Relaxed point defects in YTi4N6 (Cmcm)

Each is one defect in a periodic cell, named by the atoms that it adds and removes. Nearby atoms may have rearranged, and its site needn't be the most stable one. Unless it was free, the lattice is the bulk crystal's, which may come from another functional.

One Ti vacancy (N60Ti39Y10), relaxed in r2SCAN:
109
Lattice="-7.5395 -4.9736 0 7.5395 -4.9736 0 0 0 15.4035" pbc="T T T"
N -1.506 -4.976 0.007
N 1.506 -4.976 0.007
Ti -3.011 -3.696 0.747
Ti 0 -3.694 0.749
Ti 3.011 -3.696 0.747
Ti -1.507 -8.664 0.752
Ti 1.507 -8.664 0.752
N -3.013 -7.289 1.298
N 0 -7.288 1.298
N 3.013 -7.289 1.298
N -1.508 -2.31 1.289
N 1.508 -2.31 1.289
Ti -4.524 -6.042 2.083
Ti -1.507 -6.036 2.085
Ti 1.507 -6.036 2.085
Ti 4.524 -6.042 2.083
Ti 0 -1.067 2.088
N -6.037 -4.639 2.398
N -3.021 -4.635 2.396
N 0 -4.63 2.404
N 3.021 -4.635 2.396
N 6.037 -4.639 2.398
N -4.524 -6.686 3.847
N 4.524 -6.686 3.847
Y -4.533 -3.445 3.85
Y 4.533 -3.445 3.85
Y 0 -8.412 3.887
N -1.514 -6.658 3.853
N 1.514 -6.658 3.853
Y -1.513 -3.474 3.885
Y 1.513 -3.474 3.885
N 0 -1.721 3.859
N -6.029 -4.657 5.311
N 6.029 -4.657 5.311
N -3.049 -4.616 5.292
N 0 -4.636 5.327
N 3.049 -4.616 5.292
Ti -4.516 -5.984 5.65
Ti 4.516 -5.984 5.65
Ti -1.47 -6.034 5.702
Ti 1.47 -6.034 5.702
Ti 0 -1.054 5.657
N 0 -7.343 6.268
N -2.992 -7.263 6.411
N 2.992 -7.263 6.411
N -1.516 -2.304 6.416
N 1.516 -2.304 6.416
Ti -1.456 -8.604 6.979
Ti 1.456 -8.604 6.979
Ti 0 -3.759 7.027
Ti -3.047 -3.67 6.956
Ti 3.047 -3.67 6.956
N 0 -9.943 7.711
N -4.497 -4.998 7.693
N 4.497 -4.998 7.693
N -1.578 -4.894 7.664
N 1.578 -4.894 7.664
Ti -2.908 -6.289 8.433
Ti 2.908 -6.289 8.433
Ti -1.554 -1.292 8.435
Ti 1.554 -1.292 8.435
N -1.601 -7.743 8.965
N 1.601 -7.743 8.965
N -3.051 -2.65 8.977
N 0 -2.692 8.973
N 3.051 -2.65 8.977
Ti 0 -8.827 9.676
Ti -1.418 -4.029 9.73
Ti 1.418 -4.029 9.73
Ti -4.488 -3.941 9.732
Ti 4.488 -3.941 9.732
N -6.018 -5.322 10.075
N -2.963 -5.334 10.086
N 2.963 -5.334 10.086
N 6.018 -5.322 10.075
N 0 -5.197 10.209
N 0 -8.245 11.518
Y -4.519 -6.498 11.527
Y -1.502 -6.497 11.534
Y 1.502 -6.497 11.534
Y 4.519 -6.498 11.527
N -4.514 -3.282 11.549
N 4.514 -3.282 11.549
Y 0 -1.501 11.516
N -1.51 -3.237 11.565
N 1.51 -3.237 11.565
N -6.033 -5.302 13
N -3.015 -5.31 13.003
N 0 -5.304 13.008
N 3.015 -5.31 13.003
N 6.033 -5.302 13
Ti 0 -8.881 13.308
Ti -4.521 -3.91 13.316
Ti -1.506 -3.889 13.295
Ti 1.506 -3.889 13.295
Ti 4.521 -3.91 13.316
N -1.506 -7.632 14.103
N 1.506 -7.632 14.103
N -3.02 -2.654 14.11
N 3.02 -2.654 14.11
N 0 -2.65 14.116
Ti -3.016 -6.25 14.646
Ti 3.016 -6.25 14.646
Ti 0 -6.243 14.648
Ti -1.506 -1.276 14.65
Ti 1.506 -1.276 14.65
N 0 -9.943 15.399
N -4.523 -4.973 15.401
N 4.523 -4.973 15.401

One N vacancy (N59Ti40Y10), relaxed in r2SCAN:
109
Lattice="-7.5395 -4.9736 0 7.5395 -4.9736 0 0 0 15.4035" pbc="T T T"
N -4.527 -4.974 0
N -1.504 -4.974 0
N 1.504 -4.974 0
N 4.527 -4.974 0
Ti -3.017 -3.713 0.749
Ti 0 -3.658 0.736
Ti 3.017 -3.713 0.749
Ti -1.607 -8.565 0.761
Ti 1.607 -8.565 0.761
N -3.021 -7.286 1.307
N 0 -7.28 1.282
N 3.021 -7.286 1.307
N -1.489 -2.285 1.263
N 1.489 -2.285 1.263
Ti -4.521 -6.044 2.051
Ti -1.486 -6.024 2.063
Ti 1.486 -6.024 2.063
Ti 4.521 -6.044 2.051
Ti 0 -1.06 2.106
N -6.065 -4.644 2.358
N -3.018 -4.623 2.404
N 0 -4.615 2.396
N 3.018 -4.623 2.404
N 6.065 -4.644 2.358
Y 0 -8.432 3.841
N -4.526 -6.687 3.845
N 4.526 -6.687 3.845
Y -4.527 -3.471 3.843
Y 4.527 -3.471 3.843
N -1.509 -6.685 3.856
N 1.509 -6.685 3.856
Y -1.51 -3.479 3.855
Y 1.51 -3.479 3.855
N 0 -1.729 3.865
N -6.033 -4.634 5.3
N -3.02 -4.636 5.306
N 0 -4.636 5.309
N 3.02 -4.636 5.306
N 6.033 -4.634 5.3
Ti -4.523 -6.038 5.637
Ti -1.508 -6.04 5.641
Ti 1.508 -6.04 5.641
Ti 4.523 -6.038 5.637
Ti 0 -1.06 5.648
N -3.016 -7.285 6.412
N 0 -7.285 6.413
N 3.016 -7.285 6.412
N -1.509 -2.31 6.415
N 1.509 -2.31 6.415
Ti -1.51 -8.658 6.947
Ti 1.51 -8.658 6.947
Ti -3.016 -3.686 6.95
Ti 3.016 -3.686 6.95
Ti 0 -3.685 6.952
N -4.525 -4.974 7.702
N -1.509 -4.974 7.702
N 1.509 -4.974 7.702
N 4.525 -4.974 7.702
N 0 0 7.702
Ti -3.016 -6.261 8.454
Ti 0 -6.262 8.452
Ti 3.016 -6.261 8.454
Ti -1.51 -1.289 8.456
Ti 1.51 -1.289 8.456
N -1.509 -7.637 8.988
N 1.509 -7.637 8.988
N -3.016 -2.663 8.991
N 0 -2.662 8.991
N 3.016 -2.663 8.991
Ti 0 -8.888 9.755
Ti -4.523 -3.909 9.767
Ti -1.508 -3.907 9.763
Ti 1.508 -3.907 9.763
Ti 4.523 -3.909 9.767
N -6.033 -5.313 10.103
N -3.02 -5.311 10.098
N 0 -5.311 10.095
N 3.02 -5.311 10.098
N 6.033 -5.313 10.103
N 0 -8.218 11.539
Y -1.51 -6.468 11.548
Y 1.51 -6.468 11.548
N -1.509 -3.262 11.547
N 1.509 -3.262 11.547
Y -4.527 -6.476 11.56
Y 4.527 -6.476 11.56
N -4.526 -3.26 11.558
N 4.526 -3.26 11.558
Y 0 -1.515 11.562
N -6.065 -5.303 13.045
N -3.018 -5.324 12.999
N 0 -5.333 13.008
N 3.018 -5.324 12.999
N 6.065 -5.303 13.045
Ti 0 -8.887 13.298
Ti -1.486 -3.923 13.341
Ti 1.486 -3.923 13.341
Ti -4.521 -3.904 13.352
Ti 4.521 -3.904 13.352
N -1.489 -7.662 14.141
N 1.489 -7.662 14.141
N -3.021 -2.661 14.096
N 0 -2.667 14.122
N 3.021 -2.661 14.096
Ti -1.607 -1.382 14.642
Ti 1.607 -1.382 14.642
Ti 0 -6.29 14.668
Ti -3.017 -6.234 14.655
Ti 3.017 -6.234 14.655
